Relaxed surfaces of ZrTi2 (P6/mmm)

Miller indices refer to the conventional cell with roughly a = 4.6 Å, c = 2.9 Å. A slab's termination, or an adsorbate's site, needn't be the most stable one. Unless it was free, the lattice is the bulk crystal's, which may come from another functional.

A (10-11) slab (14 Ti and 7 Zr atoms), relaxed in LDA:
21
Lattice="4.5951 0 0 2.2976 4.9553 0 0 0 30.0181" pbc="T T F"
Ti 4.595 4.832 7.647
Zr 4.595 1.862 7.882
Ti 2.298 3.822 8.376
Ti 2.298 1.558 9.839
Zr 4.595 3.489 10.275
Ti 4.595 0.532 10.645
Ti 2.298 3.339 12.24
Zr 2.298 0.333 12.627
Ti 4.595 2.282 13.05
Ti 4.595 0.133 14.611
Zr 2.298 2.083 15.009
Ti 4.595 4.032 15.408
Ti 4.595 1.884 16.968
Zr 2.298 3.832 17.391
Ti 2.298 0.827 17.778
Ti 4.595 3.633 19.373
Zr 4.595 0.676 19.743
Ti 2.298 2.607 20.18
Ti 2.298 0.343 21.642
Zr 4.595 2.303 22.136
Ti 2.298 4.289 22.371

A (11-20) slab (14 Ti and 7 Zr atoms), relaxed in LDA:
21
Lattice="2.9527 0 0 0 7.9589 0 0 0 28.7853" pbc="T T F"
Zr 0 0 7.533
Ti 1.476 2.716 7.616
Ti 1.476 5.243 7.616
Ti 1.476 1.281 9.707
Ti 1.476 6.678 9.707
Zr 0 3.979 9.803
Zr 0 0 12.106
Ti 1.476 2.664 12.116
Ti 1.476 5.295 12.116
Ti 1.476 1.315 14.393
Zr 0 3.979 14.393
Ti 1.476 6.644 14.393
Zr 0 0 16.679
Ti 1.476 2.664 16.669
Ti 1.476 5.295 16.669
Zr 0 3.979 18.982
Ti 1.476 1.281 19.078
Ti 1.476 6.678 19.078
Ti 1.476 2.716 21.169
Ti 1.476 5.243 21.169
Zr 0 0 21.252

A (20-21) slab (20 Ti and 10 Zr atoms), relaxed in LDA:
30
Lattice="4.5951 0 0 2.2976 7.1212 0 0 0 30.4006" pbc="T T F"
Ti 4.595 0.154 7.758
Zr 4.595 4.85 7.853
Ti 2.298 2.7 8.107
Ti 4.595 2.342 9.29
Zr 2.298 0.169 9.445
Ti 2.298 5.239 9.569
Ti 4.595 4.657 10.819
Zr 2.298 2.59 11.183
Ti 4.595 0.621 11.25
Ti 4.595 7.072 12.486
Zr 2.298 5.127 12.685
Ti 4.595 3.152 12.995
Ti 2.298 2.465 14.166
Zr 4.595 0.459 14.336
Ti 4.595 5.567 14.64
Ti 2.298 4.903 15.761
Zr 4.595 2.889 16.065
Ti 2.298 0.884 16.235
Ti 4.595 0.196 17.405
Zr 4.595 5.342 17.716
Ti 2.298 3.398 17.915
Zr 2.298 0.758 19.218
Ti 4.595 2.727 19.15
Ti 2.298 5.812 19.582
Ti 4.595 5.23 20.832
Zr 2.298 3.179 20.956
Ti 4.595 1.006 21.111
Ti 2.298 0.648 22.294
Zr 2.298 5.619 22.548
Ti 4.595 3.194 22.642

A (11-22) slab (20 Ti and 10 Zr atoms), relaxed in LDA:
30
Lattice="5.462 0 0 0 7.9589 0 0 0 26.1784" pbc="T T F"
Zr 2.009 3.979 7.606
Ti 4.707 2.734 7.688
Ti 4.707 5.225 7.688
Zr 0.076 0 8.675
Ti 2.797 1.388 8.797
Ti 2.797 6.571 8.797
Ti 0.794 2.643 10
Ti 0.794 5.316 10
Zr 3.471 3.979 10.053
Zr 1.619 0 11.176
Ti 4.353 1.301 11.193
Ti 4.353 6.658 11.193
Ti 2.392 2.65 12.508
Zr 5.122 3.979 12.495
Ti 2.392 5.309 12.508
Zr 3.196 0 13.683
Ti 0.464 1.33 13.67
Ti 0.464 6.629 13.67
Ti 3.964 2.678 14.986
Zr 1.237 3.979 15.002
Ti 3.964 5.281 14.986
Zr 4.847 0 16.125
Ti 2.062 1.337 16.178
Ti 2.062 6.622 16.178
Ti 0.059 2.592 17.381
Ti 0.059 5.367 17.381
Zr 2.779 3.979 17.503
Ti 3.611 1.246 18.491
Ti 3.611 6.713 18.491
Zr 0.847 0 18.572

A (0001) slab (10 Ti and 5 Zr atoms), relaxed in LDA with the first 6 atoms held:
15
Lattice="4.5951 0 0 -2.2976 3.9795 0 0 0 28.2874" pbc="T T F"
Ti 2.298 1.326 11.929
Ti 0 2.653 11.929
Zr 0 0 13.405
Ti 2.298 1.326 14.882
Ti 0 2.653 14.882
Zr 0 0 16.358
Zr 0 0 7.592
Ti 2.298 1.326 8.99
Ti 0 2.653 8.99
Zr 0 0 10.441
Ti 2.298 1.326 17.792
Ti 0 2.653 17.792
Zr 0 0 19.358
Ti 2.298 1.326 20.539
Ti 0 2.653 20.539

A (11-21) slab (36 Ti and 18 Zr atoms), relaxed in LDA:
54
Lattice="7.4826 0 0 0 7.9589 0 0 0 31.3196" pbc="T T F"
Zr 7.386 0 7.766
Ti 4.947 1.303 8.542
Ti 4.947 6.655 8.542
Ti 1.364 2.597 8.57
Ti 1.364 5.362 8.57
Zr 6.26 3.979 9.159
Zr 2.415 0 9.293
Ti 3.597 2.659 10.24
Ti 3.597 5.3 10.24
Ti 7.248 1.327 10.251
Ti 7.248 6.632 10.251
Zr 0.962 3.979 11.081
Zr 4.596 0 11.214
Ti 2.067 1.347 12.015
Ti 5.837 2.687 11.992
Ti 5.837 5.272 11.992
Ti 2.067 6.612 12.015
Zr 3.256 3.979 12.935
Zr 6.983 0 12.965
Ti 0.662 2.656 13.839
Ti 0.662 5.303 13.839
Ti 4.417 1.334 13.86
Ti 4.417 6.625 13.86
Zr 5.594 3.979 14.733
Zr 1.833 0 14.753
Ti 3.005 2.652 15.646
Ti 3.005 5.307 15.646
Ti 6.744 1.328 15.674
Ti 6.744 6.631 15.674
Zr 4.155 0 16.587
Zr 0.434 3.979 16.566
Ti 1.605 1.324 17.48
Ti 5.332 2.645 17.459
Ti 5.332 5.314 17.459
Ti 1.605 6.635 17.48
Zr 6.494 0 18.384
Zr 2.766 3.979 18.354
Ti 3.912 1.292 19.328
Ti 0.2 2.632 19.304
Ti 0.2 5.327 19.304
Ti 3.912 6.667 19.328
Zr 5.153 3.979 20.106
Zr 1.305 0 20.238
Ti 6.153 1.321 21.079
Ti 2.502 2.653 21.068
Ti 2.502 5.306 21.068
Ti 6.153 6.638 21.079
Zr 7.335 3.979 22.027
Zr 3.489 0 22.16
Ti 0.903 1.382 22.75
Ti 0.903 6.576 22.75
Ti 4.802 2.676 22.777
Ti 4.802 5.283 22.777
Zr 2.363 3.979 23.553

A (10-12) slab (40 Ti and 20 Zr atoms), relaxed in LDA:
60
Lattice="4.5951 0 0 0 16.9781 0 0 0 28.8418" pbc="T T F"
Zr 0 16.904 7.743
Ti 0 2.932 8.143
Ti 0 11.716 8.304
Ti 2.298 1.826 8.566
Ti 2.298 10.68 8.64
Zr 2.298 13.51 8.764
Zr 2.298 4.807 8.856
Ti 2.298 7.779 9.359
Ti 2.298 16.332 9.487
Ti 0 6.529 9.834
Ti 0 15.019 9.872
Zr 0 9.523 10.15
Zr 0 1.009 10.351
Ti 0 4.037 10.686
Ti 0 12.52 10.822
Ti 2.298 2.802 11.197
Ti 2.298 11.374 11.205
Zr 2.298 5.792 11.59
Zr 2.298 14.321 11.676
Ti 2.298 8.804 12.028
Ti 2.298 0.326 12.216
Ti 0 7.554 12.528
Ti 0 16.049 12.654
Zr 0 10.502 13.035
Zr 0 2.071 13.058
Ti 0 5.065 13.456
Ti 0 13.55 13.505
Ti 2.298 3.822 13.93
Ti 2.298 12.298 13.95
Zr 2.298 6.842 14.357
Zr 2.298 15.272 14.485
Ti 2.298 1.313 14.912
Ti 2.298 9.815 14.892
Ti 0 8.563 15.337
Ti 0 0.071 15.385
Zr 0 3.064 15.784
Zr 0 11.611 15.806
Ti 0 6.065 16.188
Ti 0 14.559 16.313
Ti 2.298 4.81 16.626
Ti 2.298 13.309 16.814
Zr 2.298 7.792 17.166
Zr 2.298 16.321 17.252
Ti 2.298 2.334 17.645
Ti 2.298 10.74 17.637
Ti 0 9.593 18.02
Ti 0 1.099 18.156
Zr 0 4.126 18.49
Zr 0 12.591 18.691
Ti 0 7.094 18.969
Ti 0 15.585 19.008
Ti 2.298 5.781 19.354
Ti 2.298 14.334 19.483
Zr 2.298 0.329 19.986
Zr 2.298 8.603 20.077
Ti 2.298 11.433 20.201
Ti 2.298 3.309 20.276
Ti 0 10.397 20.537
Ti 0 2.203 20.699
Zr 0 5.209 21.099

A (30-31) slab (40 Ti and 20 Zr atoms), relaxed in LDA:
60
Lattice="4.5951 0 0 0 19.4221 0 0 0 27.1" pbc="T T F"
Ti 2.298 0.329 7.719
Ti 0 17.489 7.888
Zr 0 5.3 8.202
Zr 2.298 15.03 8.23
Ti 0 0.609 8.808
Ti 2.298 3.377 8.82
Ti 0 12.963 8.839
Ti 2.298 10.537 8.876
Zr 0 8.111 9.258
Zr 2.298 17.647 9.507
Ti 0 3.19 9.937
Ti 2.298 6.099 9.862
Ti 0 15.66 9.886
Ti 2.298 12.852 10.107
Zr 2.298 1.077 10.487
Zr 0 10.737 10.574
Ti 0 5.815 10.998
Ti 2.298 8.803 10.969
Ti 0 18.467 11.067
Ti 2.298 15.348 11.214
Zr 2.298 3.743 11.819
Zr 0 13.372 11.939
Ti 0 1.763 12.209
Ti 0 8.33 12.314
Ti 2.298 11.435 12.297
Ti 2.298 18.079 12.379
Zr 2.298 6.454 12.979
Zr 0 16.143 12.969
Ti 2.298 1.349 13.524
Ti 0 4.622 13.464
Ti 0 10.971 13.636
Ti 2.298 14.244 13.576
Zr 2.298 9.138 14.121
Zr 0 18.871 14.131
Ti 2.298 16.936 14.721
Ti 2.298 4.158 14.803
Ti 0 7.263 14.786
Ti 0 13.83 14.891
Zr 0 2.221 15.161
Zr 2.298 11.85 15.281
Ti 2.298 0.245 15.886
Ti 0 16.547 16.033
Ti 2.298 6.79 16.131
Ti 0 9.778 16.102
Zr 0 4.855 16.526
Zr 2.298 14.516 16.613
Ti 2.298 2.74 16.993
Ti 2.298 9.493 17.238
Ti 0 12.403 17.163
Ti 0 19.355 17.214
Zr 2.298 17.368 17.593
Zr 0 7.482 17.842
Ti 2.298 5.056 18.224
Ti 0 2.63 18.261
Ti 2.298 12.215 18.28
Ti 0 14.983 18.292
Zr 2.298 0.563 18.87
Zr 0 10.292 18.898
Ti 0 17.526 19.212
Ti 2.298 15.263 19.381

A (21-31) slab (20 Ti and 10 Zr atoms), relaxed in LDA:
30
Lattice="5.462 0 0 1.2596 7.3759 0 0 0 27.5089" pbc="T T F"
Ti 3.976 6.745 7.699
Zr 1.528 2.049 7.854
Ti 6.056 5.116 8.136
Ti 4.297 1.338 8.912
Zr 3.276 4.22 8.931
Ti 2.09 7.135 9.321
Ti 5.948 3.411 10.154
Zr 4.799 6.245 10.444
Ti 2.439 1.774 10.586
Ti 2.037 5.482 11.46
Zr 5.112 0.958 11.808
Ti 3.97 3.795 11.931
Ti 2.369 0.257 12.845
Zr 1.249 3.076 13.114
Ti 5.601 5.879 13.313
Ti 3.977 2.376 14.196
Zr 2.867 5.179 14.395
Ti 0.487 0.622 14.664
Ti 5.608 4.46 15.578
Zr 4.465 7.297 15.701
Ti 2.078 2.774 16.049
Ti 1.676 6.481 16.922
Zr 4.778 2.01 17.065
Ti 3.629 4.844 17.354
Ti 2.025 1.121 18.187
Zr 0.84 4.035 18.577
Ti 5.28 6.917 18.597
Ti 3.522 3.139 19.373
Zr 2.587 6.206 19.655
Ti 5.601 1.51 19.81

A (21-30) slab (40 Ti and 20 Zr atoms), relaxed in LDA:
60
Lattice="2.9527 0 0 0 24.315 0 0 0 30.041" pbc="T T F"
Zr 0 0.032 7.766
Ti 1.476 21.743 8.117
Ti 1.476 9.531 8.213
Ti 1.476 7.114 8.604
Ti 1.476 19.184 8.59
Zr 0 4.386 8.99
Zr 0 16.505 9.051
Ti 1.476 13.845 9.525
Ti 1.476 1.754 9.579
Ti 1.476 11.286 9.961
Ti 1.476 23.494 9.998
Zr 0 8.735 10.549
Zr 0 20.824 10.492
Ti 1.476 6.03 10.927
Ti 1.476 18.169 10.932
Ti 1.476 3.504 11.412
Ti 1.476 15.62 11.409
Zr 0 13.009 11.931
Zr 0 0.885 12.094
Ti 1.476 10.437 12.554
Ti 1.476 22.557 12.553
Ti 1.476 7.827 13.032
Ti 1.476 19.973 13.022
Zr 0 5.229 13.496
Zr 0 17.351 13.528
Ti 1.476 2.624 14.043
Ti 1.476 14.75 14.025
Ti 1.476 0 14.532
Ti 1.476 12.201 14.517
Zr 0 9.575 15.023
Zr 0 21.687 15.018
Ti 1.476 6.947 15.509
Ti 1.476 19.061 15.524
Ti 1.476 4.323 15.998
Ti 1.476 16.512 16.016
Zr 0 1.718 16.545
Zr 0 13.911 16.513
Ti 1.476 11.289 17.019
Ti 1.476 23.435 17.009
Ti 1.476 8.705 17.488
Ti 1.476 20.825 17.487
Zr 0 6.063 17.947
Zr 0 18.253 18.11
Ti 1.476 3.444 18.629
Ti 1.476 15.642 18.632
Ti 1.476 0.917 19.114
Ti 1.476 13.093 19.109
Zr 0 10.438 19.549
Zr 0 22.527 19.492
Ti 1.476 7.768 20.043
Ti 1.476 19.976 20.08
Ti 1.476 5.193 20.462
Ti 1.476 17.417 20.516
Zr 0 14.757 20.99
Zr 0 2.562 21.051
Ti 1.476 24.148 21.437
Ti 1.476 12.078 21.451
Ti 1.476 21.731 21.828
Ti 1.476 9.519 21.924
Zr 0 6.915 22.275
